Relaxed structures from a DFT study of interstitial Co at the Lomer edge dislocation in Ge (Fd-3m)

They can include metastable forms and reference structures, such as a clean host or a free molecule. Learned potentials proposed many of the starting structures, and made any amorphous part.

The defect in the dipole's cell (CoGe560, net moment 1 μB), relaxed in r2SCAN:
561
Lattice="19.962 -20.1924 -2.0262 19.9653 20.1924 1.9898 0 0 16.0607" pbc="T T T"
Ge 20.052 -18.033 -0.017
Ge 18.171 -16.55 -0.017
Ge 22.155 -16.588 -0.021
Ge 20.485 -12.273 -0.018
Ge 24.496 -12.271 -0.024
Ge 16.581 -12.218 -0.014
Ge 12.655 -12.093 -0.011
Ge 10.643 -10.768 -0.01
Ge 14.658 -10.769 -0.013
Ge 18.553 -10.798 -0.015
Ge 22.493 -10.821 -0.022
Ge 26.564 -10.848 -0.025
Ge 8.652 -6.777 -0.008
Ge 12.641 -6.776 -0.011
Ge 16.512 -6.613 -0.013
Ge 20.382 -6.495 -0.019
Ge 24.41 -6.467 -0.023
Ge 32.799 -6.389 -0.03
Ge 28.549 -6.332 -0.027
Ge 10.645 -5.475 -0.01
Ge 6.791 -5.266 -0.008
Ge 14.502 -5.267 -0.012
Ge 18.343 -5.057 -0.017
Ge 22.318 -5.033 -0.02
Ge 26.364 -4.958 -0.024
Ge 30.734 -4.979 -0.033
Ge 34.893 -4.949 -0.032
Co 29.662 -2.777 -0.03
Ge 9.397 -1.312 -0.01
Ge 11.886 -1.311 -0.01
Ge 5.645 -0.82 -0.004
Ge 15.632 -0.817 -0.016
Ge 1.62 -0.743 -0.002
Ge 19.644 -0.735 -0.017
Ge 23.657 -0.662 -0.02
Ge 37.517 -0.688 -0.036
Ge 33.422 -0.555 -0.033
Ge 27.535 -0.356 -0.024
Ge 28.093 -1.905 1.784
Ge 30.856 -3.331 1.939
Ge 19.696 -19.441 1.991
Ge 22.334 -15.155 1.988
Ge 18.354 -15.134 1.991
Ge 20.391 -13.699 1.989
Ge 24.423 -13.736 1.985
Ge 16.509 -13.592 1.991
Ge 10.645 -9.433 1.999
Ge 14.658 -9.431 1.996
Ge 18.552 -9.404 1.993
Ge 22.491 -9.372 1.989
Ge 26.562 -9.347 1.985
Ge 30.614 -9.335 1.979
Ge 8.634 -8.106 2.001
Ge 12.655 -8.106 1.997
Ge 16.581 -7.984 1.995
Ge 20.479 -7.922 1.99
Ge 24.49 -7.922 1.988
Ge 28.577 -7.836 1.983
Ge 10.644 -4.174 1.998
Ge 6.877 -3.906 2
Ge 14.413 -3.905 1.996
Ge 18.151 -3.64 1.99
Ge 22.113 -3.594 1.982
Ge 26.188 -3.467 1.955
Ge 35.041 -3.5 1.983
Ge 8.874 -2.598 1.999
Ge 12.413 -2.599 1.997
Ge 5.205 -2.217 2.004
Ge 16.082 -2.215 1.992
Ge 20.017 -2.147 1.986
Ge 24.009 -2.095 1.979
Ge 37.203 -2.107 1.973
Ge 33.094 -1.983 1.977
Ge 8.276 1.974 2.002
Ge 13.006 1.975 1.995
Ge 4.11 2.116 2.006
Ge 17.167 2.12 1.992
Ge 21.181 2.17 1.991
Ge 36.065 2.221 1.975
Ge 25.081 2.285 2.022
Ge 28.823 2.612 1.978
Ge 32.363 2.578 1.965
Ge 10.64 3.245 1.999
Ge 6.305 3.5 2.002
Ge 14.974 3.501 1.996
Ge 19.081 3.609 1.992
Ge 23.032 3.689 2.008
Ge 26.815 3.912 1.984
Ge 34.368 3.888 1.971
Ge 30.604 4.172 1.978
Ge 8.619 7.831 2
Ge 12.674 7.828 1.997
Ge 16.758 7.919 1.994
Ge 20.764 7.928 1.991
Ge 24.667 7.981 1.986
Ge 28.597 8.099 1.982
Ge 10.648 9.335 1.998
Ge 14.692 9.339 1.996
Ge 18.757 9.374 1.992
Ge 22.697 9.401 1.986
Ge 26.594 9.424 1.984
Ge 24.749 13.58 1.984
Ge 16.874 13.725 1.994
Ge 20.885 13.696 1.989
Ge 22.918 15.135 1.987
Ge 18.953 15.159 1.99
Ge 27.838 -0.588 3.914
Ge 20.054 -18.033 3.999
Ge 22.156 -16.588 3.995
Ge 18.173 -16.55 3.999
Ge 20.485 -12.273 3.998
Ge 24.497 -12.269 3.994
Ge 16.579 -12.221 4
Ge 12.655 -12.097 4.006
Ge 10.644 -10.769 4.007
Ge 14.657 -10.771 4.004
Ge 18.551 -10.8 4
Ge 22.493 -10.822 3.996
Ge 26.565 -10.845 3.993
Ge 8.651 -6.775 4.008
Ge 12.641 -6.774 4.004
Ge 16.514 -6.612 4.002
Ge 20.386 -6.492 3.996
Ge 24.422 -6.439 3.985
Ge 28.548 -6.29 3.968
Ge 32.681 -6.306 3.983
Ge 10.645 -5.475 4.005
Ge 6.788 -5.266 4.008
Ge 14.504 -5.266 4.003
Ge 18.346 -5.057 3.998
Ge 22.322 -5.027 3.991
Ge 34.844 -4.958 3.986
Ge 26.387 -4.928 3.969
Ge 30.621 -4.776 3.984
Ge 9.4 -1.31 4.006
Ge 11.89 -1.311 4.006
Ge 5.644 -0.819 4.012
Ge 15.644 -0.818 4
Ge 1.617 -0.743 4.015
Ge 19.672 -0.741 3.997
Ge 23.707 -0.684 3.992
Ge 37.512 -0.688 3.983
Ge 33.412 -0.554 3.988
Ge 7.869 0.558 4.01
Ge 13.417 0.559 4.002
Ge 3.769 0.698 4.014
Ge 17.517 0.7 3.998
Ge 21.553 0.757 3.994
Ge 25.594 0.819 3.972
Ge 35.631 0.824 3.984
Ge 29.353 1.296 3.969
Ge 31.85 1.295 3.976
Ge 10.643 4.781 4.007
Ge 6.436 4.962 4.01
Ge 14.85 4.962 4.004
Ge 18.913 5.041 4.001
Ge 22.874 5.086 4.013
Ge 26.744 5.268 3.993
Ge 34.462 5.252 3.98
Ge 30.609 5.469 3.988
Ge 8.592 6.314 4.008
Ge 12.694 6.312 4.006
Ge 16.824 6.455 4.004
Ge 20.844 6.512 4.007
Ge 24.732 6.612 3.995
Ge 28.612 6.769 3.991
Ge 32.605 6.768 3.987
Ge 14.71 10.829 4.014
Ge 18.768 10.82 4.003
Ge 22.703 10.793 3.995
Ge 26.598 10.762 3.993
Ge 24.675 12.211 3.993
Ge 12.703 12.337 4.024
Ge 16.77 12.268 4.006
Ge 20.777 12.272 3.998
Ge 19.142 16.591 3.999
Ge 23.103 16.552 3.995
Ge 21.233 18.04 3.996
Ge 19.691 -19.442 6.005
Ge 22.335 -15.154 6.004
Ge 18.355 -15.133 6.007
Ge 20.392 -13.699 6.005
Ge 24.424 -13.734 6.001
Ge 16.511 -13.591 6.009
Ge 10.646 -9.431 6.013
Ge 14.66 -9.429 6.01
Ge 18.554 -9.404 6.008
Ge 22.497 -9.363 6
Ge 26.568 -9.33 5.994
Ge 30.607 -9.321 5.991
Ge 8.635 -8.105 6.015
Ge 12.656 -8.105 6.011
Ge 16.583 -7.982 6.009
Ge 20.481 -7.92 6.004
Ge 24.496 -7.907 5.995
Ge 28.581 -7.806 5.99
Ge 10.646 -4.173 6.013
Ge 6.874 -3.904 6.015
Ge 14.419 -3.905 6.011
Ge 18.166 -3.639 6.005
Ge 22.147 -3.596 6
Ge 26.262 -3.487 5.993
Ge 34.964 -3.492 5.992
Ge 30.613 -3.229 5.99
Ge 8.874 -2.597 6.013
Ge 12.417 -2.6 6.013
Ge 5.199 -2.217 6.019
Ge 16.093 -2.217 6.007
Ge 20.04 -2.15 6.004
Ge 24.06 -2.104 5.998
Ge 37.161 -2.109 5.988
Ge 28.233 -1.963 5.972
Ge 32.991 -1.971 5.991
Ge 8.277 1.975 6.018
Ge 13.011 1.974 6.011
Ge 4.11 2.116 6.021
Ge 17.179 2.117 6.006
Ge 21.199 2.16 6.004
Ge 25.155 2.21 5.991
Ge 36.067 2.221 5.991
Ge 28.831 2.58 5.987
Ge 32.379 2.582 5.987
Ge 10.643 3.245 6.014
Ge 6.306 3.5 6.018
Ge 14.981 3.499 6.011
Ge 19.094 3.605 6.007
Ge 23.079 3.641 6
Ge 26.832 3.895 5.993
Ge 34.378 3.894 5.991
Ge 30.604 4.156 5.988
Ge 8.619 7.833 6.016
Ge 12.672 7.831 6.014
Ge 16.76 7.917 6.014
Ge 20.763 7.929 6.013
Ge 24.67 7.98 6.003
Ge 28.599 8.097 6
Ge 10.646 9.34 6.016
Ge 14.694 9.335 6.02
Ge 18.756 9.375 6.013
Ge 22.699 9.4 6.004
Ge 26.596 9.423 6.001
Ge 24.745 13.582 5.999
Ge 16.848 13.737 6.012
Ge 20.874 13.7 6.006
Ge 22.911 15.135 6.002
Ge 18.937 15.16 6.006
Ge 20.053 -18.033 8.011
Ge 18.173 -16.551 8.012
Ge 22.156 -16.589 8.009
Ge 20.488 -12.269 8.012
Ge 24.5 -12.262 8.007
Ge 16.58 -12.22 8.018
Ge 12.655 -12.097 8.016
Ge 10.644 -10.769 8.019
Ge 14.657 -10.771 8.016
Ge 18.552 -10.798 8.016
Ge 22.496 -10.814 8.009
Ge 26.568 -10.833 8.005
Ge 8.65 -6.774 8.022
Ge 12.642 -6.774 8.019
Ge 16.516 -6.611 8.017
Ge 20.389 -6.491 8.011
Ge 24.422 -6.444 8.007
Ge 28.555 -6.293 8.004
Ge 32.665 -6.302 8.001
Ge 10.645 -5.475 8.021
Ge 6.787 -5.265 8.022
Ge 14.505 -5.267 8.019
Ge 18.35 -5.056 8.014
Ge 22.328 -5.029 8.01
Ge 34.826 -4.955 7.999
Ge 26.393 -4.945 8.006
Ge 30.612 -4.767 8.002
Ge 9.4 -1.31 8.021
Ge 11.891 -1.311 8.02
Ge 5.642 -0.82 8.026
Ge 15.648 -0.82 8.015
Ge 1.613 -0.744 8.028
Ge 19.679 -0.744 8.013
Ge 23.72 -0.691 8.01
Ge 37.502 -0.69 7.995
Ge 27.824 -0.56 8.006
Ge 33.396 -0.555 7.998
Ge 7.868 0.558 8.024
Ge 13.421 0.558 8.017
Ge 3.767 0.697 8.028
Ge 17.523 0.698 8.013
Ge 21.564 0.75 8.01
Ge 25.597 0.824 8.008
Ge 35.624 0.822 7.997
Ge 29.36 1.303 8.003
Ge 31.853 1.303 8.002
Ge 10.644 4.781 8.022
Ge 6.437 4.964 8.025
Ge 14.853 4.962 8.018
Ge 18.919 5.037 8.015
Ge 22.901 5.054 8.01
Ge 26.748 5.253 8.005
Ge 34.466 5.254 8.001
Ge 30.606 5.453 8.002
Ge 8.593 6.316 8.024
Ge 12.694 6.313 8.021
Ge 16.829 6.452 8.02
Ge 20.862 6.492 8.012
Ge 24.738 6.603 8.006
Ge 28.613 6.76 8.004
Ge 32.6 6.76 8.001
Ge 18.759 10.829 8.016
Ge 22.701 10.796 8.009
Ge 26.598 10.765 8.006
Ge 14.691 10.851 8.018
Ge 24.674 12.212 8.007
Ge 16.76 12.275 8.019
Ge 20.773 12.274 8.012
Ge 12.678 12.37 8.02
Ge 19.113 16.594 8.014
Ge 23.092 16.553 8.01
Ge 21.217 18.04 8.011
Ge 19.696 -19.441 10.019
Ge 22.334 -15.154 10.016
Ge 18.354 -15.134 10.02
Ge 20.391 -13.699 10.017
Ge 24.423 -13.734 10.012
Ge 16.509 -13.593 10.026
Ge 10.645 -9.433 10.027
Ge 14.658 -9.43 10.023
Ge 18.555 -9.402 10.022
Ge 22.497 -9.363 10.018
Ge 26.568 -9.33 10.016
Ge 30.608 -9.322 10.013
Ge 8.634 -8.106 10.029
Ge 12.655 -8.106 10.025
Ge 16.582 -7.983 10.023
Ge 20.481 -7.919 10.02
Ge 24.496 -7.907 10.019
Ge 28.581 -7.807 10.017
Ge 10.646 -4.174 10.028
Ge 6.874 -3.904 10.03
Ge 14.419 -3.905 10.026
Ge 18.166 -3.639 10.021
Ge 22.147 -3.596 10.019
Ge 26.262 -3.487 10.02
Ge 34.965 -3.492 10.005
Ge 30.614 -3.228 10.014
Ge 8.874 -2.598 10.028
Ge 12.417 -2.6 10.028
Ge 5.199 -2.218 10.033
Ge 16.093 -2.217 10.023
Ge 20.04 -2.151 10.022
Ge 24.06 -2.104 10.021
Ge 37.162 -2.109 10.001
Ge 28.233 -1.963 10.04
Ge 32.992 -1.97 10.006
Ge 8.277 1.974 10.031
Ge 13.011 1.973 10.024
Ge 4.11 2.116 10.035
Ge 17.179 2.116 10.02
Ge 21.2 2.159 10.017
Ge 25.155 2.21 10.025
Ge 36.067 2.22 10.003
Ge 28.831 2.579 10.018
Ge 32.379 2.582 10.016
Ge 10.643 3.243 10.028
Ge 6.306 3.5 10.031
Ge 14.981 3.498 10.025
Ge 19.096 3.602 10.02
Ge 23.08 3.64 10.02
Ge 26.833 3.895 10.016
Ge 34.378 3.894 10.01
Ge 30.604 4.156 10.016
Ge 8.619 7.839 10.03
Ge 12.669 7.836 10.026
Ge 16.754 7.924 10.023
Ge 20.762 7.929 10.011
Ge 24.67 7.98 10.011
Ge 28.599 8.097 10.009
Ge 10.643 9.35 10.028
Ge 14.686 9.347 10.025
Ge 18.755 9.375 10.017
Ge 22.698 9.399 10.013
Ge 26.596 9.422 10.011
Ge 24.742 13.583 10.014
Ge 16.837 13.743 10.024
Ge 20.868 13.702 10.019
Ge 22.907 15.135 10.017
Ge 18.929 15.16 10.02
Ge 20.052 -18.032 12.026
Ge 22.155 -16.588 12.024
Ge 18.171 -16.55 12.027
Ge 20.484 -12.273 12.026
Ge 24.497 -12.269 12.02
Ge 16.581 -12.218 12.031
Ge 12.655 -12.093 12.032
Ge 10.643 -10.768 12.035
Ge 14.657 -10.77 12.031
Ge 18.553 -10.798 12.029
Ge 22.492 -10.822 12.021
Ge 26.565 -10.846 12.017
Ge 8.65 -6.776 12.037
Ge 12.641 -6.775 12.033
Ge 16.514 -6.612 12.031
Ge 20.386 -6.492 12.027
Ge 24.422 -6.439 12.029
Ge 28.547 -6.291 12.038
Ge 32.682 -6.306 12.018
Ge 10.645 -5.476 12.035
Ge 6.788 -5.267 12.037
Ge 14.503 -5.267 12.033
Ge 18.346 -5.057 12.029
Ge 22.322 -5.027 12.03
Ge 34.845 -4.959 12.01
Ge 26.386 -4.927 12.044
Ge 30.622 -4.778 12.017
Ge 9.4 -1.31 12.036
Ge 11.89 -1.312 12.035
Ge 5.644 -0.82 12.041
Ge 15.644 -0.819 12.03
Ge 1.617 -0.743 12.042
Ge 19.672 -0.742 12.029
Ge 23.707 -0.685 12.028
Ge 37.512 -0.688 12.006
Ge 33.413 -0.553 12.009
Ge 7.869 0.558 12.039
Ge 13.418 0.559 12.032
Ge 3.769 0.697 12.043
Ge 17.517 0.7 12.029
Ge 21.553 0.756 12.026
Ge 25.595 0.818 12.044
Ge 35.631 0.824 12.009
Ge 29.353 1.296 12.036
Ge 31.85 1.294 12.027
Ge 10.642 4.781 12.034
Ge 6.436 4.964 12.038
Ge 14.849 4.963 12.03
Ge 18.914 5.039 12.024
Ge 22.875 5.085 12.006
Ge 26.744 5.268 12.016
Ge 34.463 5.252 12.02
Ge 30.609 5.469 12.016
Ge 8.592 6.316 12.035
Ge 12.692 6.314 12.032
Ge 16.825 6.453 12.027
Ge 20.845 6.51 12.016
Ge 24.732 6.612 12.017
Ge 28.612 6.769 12.018
Ge 32.605 6.768 12.014
Ge 18.762 10.823 12.026
Ge 22.701 10.793 12.021
Ge 26.597 10.763 12.019
Ge 14.692 10.85 12.033
Ge 24.673 12.211 12.02
Ge 16.763 12.272 12.027
Ge 20.773 12.273 12.024
Ge 12.679 12.369 12.034
Ge 19.114 16.594 12.028
Ge 23.092 16.553 12.025
Ge 21.217 18.04 12.025
Ge 27.838 -0.587 12.098
Ge 19.699 -19.44 14.035
Ge 22.334 -15.155 14.032
Ge 18.354 -15.134 14.036
Ge 20.391 -13.7 14.034
Ge 24.423 -13.736 14.028
Ge 16.512 -13.589 14.039
Ge 10.645 -9.432 14.043
Ge 14.658 -9.43 14.04
Ge 18.553 -9.404 14.037
Ge 22.491 -9.372 14.029
Ge 26.561 -9.347 14.025
Ge 30.614 -9.335 14.026
Ge 8.634 -8.106 14.045
Ge 12.655 -8.106 14.041
Ge 16.581 -7.983 14.039
Ge 20.479 -7.922 14.034
Ge 24.49 -7.922 14.026
Ge 28.577 -7.837 14.024
Ge 10.644 -4.175 14.043
Ge 6.877 -3.906 14.044
Ge 14.413 -3.906 14.041
Ge 18.15 -3.64 14.036
Ge 22.113 -3.594 14.038
Ge 35.042 -3.501 14.013
Ge 8.874 -2.599 14.042
Ge 12.413 -2.6 14.043
Ge 5.205 -2.218 14.048
Ge 16.082 -2.216 14.039
Ge 20.017 -2.148 14.039
Ge 24.009 -2.096 14.041
Ge 37.204 -2.107 14.015
Ge 33.095 -1.984 14.018
Ge 8.276 1.975 14.046
Ge 13.006 1.975 14.039
Ge 17.167 2.12 14.034
Ge 21.181 2.17 14.03
Ge 36.065 2.221 14.018
Ge 25.082 2.284 13.994
Ge 28.823 2.612 14.027
Ge 32.363 2.578 14.038
Ge 10.64 3.245 14.042
Ge 6.305 3.5 14.046
Ge 14.974 3.501 14.038
Ge 19.081 3.609 14.034
Ge 23.032 3.688 14.012
Ge 26.815 3.912 14.024
Ge 34.369 3.888 14.03
Ge 30.604 4.172 14.026
Ge 8.619 7.833 14.044
Ge 12.671 7.83 14.04
Ge 16.76 7.916 14.033
Ge 20.764 7.927 14.03
Ge 24.668 7.981 14.026
Ge 28.597 8.099 14.026
Ge 10.646 9.34 14.041
Ge 14.694 9.334 14.031
Ge 18.757 9.373 14.033
Ge 22.697 9.4 14.028
Ge 26.594 9.424 14.027
Ge 24.744 13.581 14.028
Ge 16.85 13.735 14.035
Ge 20.874 13.699 14.033
Ge 22.911 15.134 14.032
Ge 18.937 15.159 14.034
Ge 26.188 -3.466 14.058
Ge 30.856 -3.331 14.059
Ge 4.11 2.116 14.05
Ge 28.09 -1.902 14.227
Ge 13.41 0.56 16.047
Ge 17.499 0.704 16.043
Ge 21.518 0.763 16.041
Ge 35.635 0.825 16.027
Ge 25.414 0.982 16.039
Ge 29.299 1.308 16.033
Ge 31.817 1.264 16.032
Ge 14.849 4.962 16.047
Ge 18.912 5.041 16.043
Ge 22.88 5.079 16.04
Ge 26.738 5.269 16.035
Ge 34.465 5.258 16.031
Ge 30.607 5.474 16.033
Ge 12.694 6.312 16.049
Ge 16.823 6.456 16.045
Ge 20.847 6.506 16.041
Ge 24.729 6.615 16.036
Ge 28.608 6.77 16.034
Ge 32.604 6.77 16.031
Ge 14.71 10.828 16.038
Ge 18.768 10.821 16.043
Ge 22.703 10.792 16.037
Ge 26.597 10.762 16.036
Ge 24.675 12.211 16.036
Ge 12.704 12.336 16.029
Ge 16.77 12.268 16.042
Ge 20.777 12.272 16.04
Ge 19.142 16.591 16.043
Ge 23.104 16.551 16.04
Ge 21.233 18.04 16.04
Ge 7.869 0.558 16.054
Ge 3.771 0.698 16.058
Ge 10.643 4.78 16.051
Ge 6.436 4.962 16.054
Ge 8.592 6.313 16.052
